Relaxed structures from a DFT study of the aqueous equilibrium [Zr(OH)4(H2O)2] + C5H8O2 ⇌ [Zr(C5H7O2)(OH)3(H2O)] + 2 H2O; ligand, in any protonation state: acetylacetonate

They can include metastable forms and fragments. Learned potentials proposed many of the starting structures.

A dissolved species (5 C, 12 H, 6 O and 1 Zr atoms, singlet), relaxed in B3LYP-D4 in a continuum of water:
24
pbc="F F F"
Zr 0.048 -1.527 1.243
C 1.375 0.082 -2.773
C 0.799 0.172 -1.39
O 0.791 -0.914 -0.707
C 0.315 1.397 -0.899
C -0.184 1.578 0.401
C -0.615 2.94 0.864
O -0.296 0.629 1.259
H 2.42 -0.265 -2.706
H 1.341 1.041 -3.304
H 0.82 -0.679 -3.346
H 0.366 2.266 -1.553
H -0.021 3.225 1.748
H -0.5 3.702 0.084
H -1.669 2.896 1.184
O -0.91 -1.546 3.015
O 1.931 -1.588 1.941
O -0.193 -3.449 0.697
O -2.016 -1.306 0.098
H -1.262 -0.801 3.52
H 2.729 -1.465 1.408
H -0.845 -3.874 0.124
H -2.265 -2.028 -0.502
H -2.157 -0.486 -0.404

A dissolved species (5 C, 10 H, 5 O and 1 Zr atoms, singlet), relaxed in B3LYP-D4 in a continuum of water:
21
pbc="F F F"
Zr -1.988 0.623 0.309
C 1.808 -1.008 2.129
C 0.942 -0.509 1.013
O -0.254 -0.165 1.327
C 1.433 -0.432 -0.302
C 0.667 0.023 -1.383
C 1.247 0.077 -2.764
O -0.556 0.418 -1.272
H 1.876 -0.231 2.908
H 1.33 -1.888 2.591
H 2.816 -1.275 1.787
H 2.459 -0.743 -0.49
H 1.192 1.112 -3.14
H 0.634 -0.544 -3.438
H 2.288 -0.269 -2.792
O -3.086 -0.935 0.906
O -2.029 2.148 1.604
O -3.221 1.373 -1.067
H -2.836 -1.509 1.645
H -1.534 2.146 2.436
H -3.187 1.587 -2.008

A dissolved species (5 C, 12 H, 6 O and 1 Zr atoms, singlet), relaxed in B3LYP-D4 in a continuum of water:
24
pbc="F F F"
Zr -1.771 0.793 -0.029
C 2.553 1.483 1.119
C 1.368 0.663 0.696
O 0.258 1.294 0.571
C 1.503 -0.715 0.465
C 0.437 -1.556 0.106
C 0.662 -3.028 -0.083
O -0.765 -1.141 -0.074
H 2.71 2.294 0.39
H 2.334 1.959 2.089
H 3.467 0.882 1.204
H 2.487 -1.163 0.594
H 0.361 -3.311 -1.105
H 0.012 -3.586 0.611
H 1.708 -3.315 0.084
O -2.371 0.793 1.89
O -3.366 -0.151 -0.819
O -2.185 2.688 -0.56
O -0.705 0.794 -2.153
H -1.827 1.035 2.653
H -3.467 -1.086 -1.044
H -1.812 3.26 -1.244
H -1.204 1.181 -2.89
H -0.388 -0.067 -2.472

A dissolved species (5 C, 12 H, 6 O and 1 Zr atoms, singlet), relaxed in B3LYP-D4 in a continuum of water:
24
pbc="F F F"
Zr 0.174 -1.541 1.229
C 1.341 0.073 -2.823
C 0.783 0.16 -1.433
O 0.838 -0.917 -0.732
C 0.247 1.365 -0.954
C -0.23 1.545 0.358
C -0.722 2.892 0.804
O -0.268 0.609 1.232
H 0.813 -0.722 -3.375
H 2.402 -0.222 -2.767
H 1.253 1.021 -3.369
H 0.241 2.224 -1.623
H -0.655 3.646 0.01
H -1.769 2.8 1.138
H -0.133 3.222 1.675
O -0.985 -1.655 2.876
O 1.99 -1.36 2.054
O 0.22 -3.494 0.738
O -1.861 -1.512 -0.005
H -1.503 -0.945 3.279
H 2.774 -0.926 1.689
H -0.347 -4.005 0.145
H -1.938 -0.818 -0.68
H -2.665 -1.44 0.534

A dissolved species (5 C, 10 H, 5 O and 1 Zr atoms, singlet), relaxed in B3LYP-D4 in a continuum of water:
21
pbc="F F F"
Zr 1.101 1.628 0.618
C -0.514 -2.429 1.712
C -0.289 -1.257 0.803
O 0.404 -0.29 1.295
C -0.82 -1.248 -0.495
C -0.658 -0.174 -1.386
C -1.259 -0.217 -2.758
O -0.002 0.887 -1.083
H 0.462 -2.827 2.035
H -1.039 -2.086 2.618
H -1.095 -3.224 1.23
H -1.393 -2.113 -0.826
H -0.458 -0.104 -3.507
H -1.94 0.642 -2.881
H -1.807 -1.149 -2.944
O 2.127 1.696 2.321
O 2.638 2.037 -0.603
O -0.143 3.179 0.789
H 2.232 1.16 3.117
H 2.553 2.065 -1.567
H -0.1 3.822 1.512

A dissolved species with 12 outer waters (5 C, 36 H, 18 O and 1 Zr atoms, singlet), relaxed in B3LYP-D4 in a continuum of water:
60
pbc="F F F"
Zr 0.285 0.698 0.219
C 4.85 0.595 0.088
C 3.464 0.02 0.088
O 2.496 0.864 0.087
C 3.278 -1.373 0.083
C 2.03 -2.01 0.023
C 1.944 -3.506 -0.028
O 0.912 -1.373 -0.008
H 4.984 1.206 -0.82
H 4.963 1.272 0.951
H 5.623 -0.181 0.123
H 4.166 -2.003 0.098
H 1.534 -3.807 -1.006
H 1.235 -3.86 0.738
H 2.921 -3.983 0.116
O 0.396 0.494 2.218
O -1.674 0.297 0.028
O 0.173 2.736 0.045
O 0.527 0.601 -2.058
H -0.205 0.98 2.837
H -2.158 0.064 -0.795
H 1.003 3.251 -0.039
H -0.176 1.015 -2.624
H 0.765 -0.253 -2.505
O 1.039 -1.75 -3.323
H 0.282 -2.258 -2.962
H 0.862 -1.672 -4.273
O -1.019 -2.601 -1.667
H -1.656 -3.141 -1.14
H -0.435 -2.189 -0.994
O -1.652 3.71 -1.709
H -2.491 3.751 -1.225
H -0.991 3.369 -1.048
O -1.383 1.841 3.821
H -1.515 2.577 3.178
H -2.18 1.267 3.74
O -2.788 -0.571 -2.386
H -2.348 0.136 -2.903
H -2.119 -1.286 -2.275
O -1.497 1.683 -3.462
H -1.638 2.486 -2.889
H -1.342 2.009 -4.361
O -0.05 -2.026 3.079
H 0.217 -1.119 2.769
H 0.536 -2.635 2.606
O -1.539 3.817 1.885
H -0.884 3.471 1.226
H -1.175 4.664 2.182
O -2.45 -1.672 1.744
H -1.618 -1.898 2.225
H -2.172 -0.962 1.106
O 2.856 3.617 -0.1
H 2.902 2.635 -0.061
H 3.148 3.844 -0.995
O -2.773 -3.824 0.07
H -3.693 -3.848 -0.236
H -2.733 -3.064 0.707
O -3.511 0.054 3.62
H -3.201 -0.593 2.938
H -4.323 0.435 3.254

A dissolved species with 12 outer waters (5 C, 36 H, 18 O and 1 Zr atoms, singlet), relaxed in B3LYP-D4 in a continuum of water:
60
pbc="F F F"
Zr -0.101 -0.258 -0.455
C 4.261 0.697 0.364
C 3.076 -0.193 0.13
O 1.928 0.391 0.056
C 3.25 -1.578 0.018
C 2.199 -2.5 -0.159
C 2.48 -3.974 -0.181
O 0.978 -2.152 -0.303
H 4.299 1.466 -0.424
H 4.136 1.224 1.324
H 5.203 0.135 0.378
H 4.261 -1.971 0.112
H 2.127 -4.393 -1.138
H 1.897 -4.461 0.618
H 3.545 -4.201 -0.05
O -0.633 -0.352 1.5
O -1.645 -1.316 -1.242
O -0.704 1.622 -0.879
O 0.872 -0.306 -2.538
H -0.12 0.084 2.223
H -1.804 -2.252 -0.959
H -0.197 2.33 -1.326
H 0.196 -0.464 -3.24
H 1.451 0.454 -2.825
O -1.075 -2.938 2.224
H -1.718 -2.933 2.947
H -0.923 -1.981 2.005
O -1.369 -1.049 -3.931
H -1.627 -1.186 -2.982
H -1.93 -0.323 -4.243
O -4.878 -3.023 0.167
H -5.488 -3.318 -0.525
H -4.688 -2.07 -0.044
O -2.149 2.978 0.906
H -1.649 2.488 0.189
H -2.624 3.696 0.461
O 1.977 3.155 0.67
H 1.96 2.184 0.52
H 1.28 3.318 1.345
O -0.052 3.464 2.539
H -0.879 3.387 1.995
H -0.154 4.26 3.082
O -4.124 -0.459 -0.389
H -3.245 -0.7 -0.772
H -3.884 -0.06 0.482
O -3.159 0.611 1.987
H -2.986 1.531 1.692
H -2.273 0.186 1.863
O -2.211 -3.798 -0.166
H -1.819 -3.565 0.709
H -3.175 -3.631 -0.054
O 2.456 1.747 -3.157
H 1.987 2.517 -2.749
H 2.521 1.953 -4.101
O 1.04 3.625 -1.795
H 1.411 3.611 -0.87
H 0.892 4.554 -2.024
O 0.748 0.999 3.449
H 0.402 0.824 4.336
H 0.45 1.915 3.232
